Relaxed crystal structures

TiGeTe (P4/nmm), relaxed in optB86b-vdW:
{"group": "P4/nmm", "origin": 2, "cell": {"a": 3.689, "c": 8.731}, "sites": [["Ge", "2a", 0.75, 0.25, 0], ["Ti", "2c", 0.25, 0.25, 0.2324], ["Te", "2c", 0.25, 0.25, 0.6387]]}

TiSiTe (P4/nmm), relaxed in optB86b-vdW:
{"group": "P4/nmm", "origin": 2, "cell": {"a": 3.565, "c": 9.247}, "sites": [["Si", "2a", 0.75, 0.25, 0], ["Ti", "2c", 0.25, 0.25, 0.2152], ["Te", "2c", 0.25, 0.25, 0.6499]]}

AlTiTe (P4/nmm), relaxed in optB86b-vdW:
{"group": "P4/nmm", "origin": 2, "cell": {"a": 3.769, "c": 8.357}, "sites": [["Al", "2a", 0.75, 0.25, 0], ["Ti", "2c", 0.25, 0.25, 0.2564], ["Te", "2c", 0.25, 0.25, 0.6362]]}

Ti2SiTe2 (R-3m), relaxed in optB86b-vdW:
{"group": "R-3m", "cell": {"a": 3.661, "c": 28.479}, "sites": [["Si", "3a", 0, 0, 0], ["Ti", "6c", 0, 0, 0.3837], ["Te", "6c", 0, 0, 0.221]]}

Ti2CTe2 (R-3m), relaxed in optB86b-vdW:
{"group": "R-3m", "cell": {"a": 3.299, "c": 30.259}, "sites": [["C", "3a", 0, 0, 0], ["Ti", "6c", 0, 0, 0.3692], ["Te", "6c", 0, 0, 0.2283]]}

TiSiTe (I4/mmm), relaxed in optB86b-vdW:
{"group": "I4/mmm", "cell": {"a": 3.538, "c": 19.544}, "sites": [["Si", "4c", 0, 0.5, 0], ["Ti", "4e", 0, 0, 0.1013], ["Te", "4e", 0, 0, 0.3293]]}

TiSiTe (P-3m1), relaxed in optB86b-vdW:
{"group": "P-3m1", "cell": {"a": 3.837, "c": 9.791}, "sites": [["Si", "2d", "1/3", "2/3", 0.0165], ["Ti", "2c", 0, 0, 0.1675], ["Te", "2d", "1/3", "2/3", 0.6532]]}
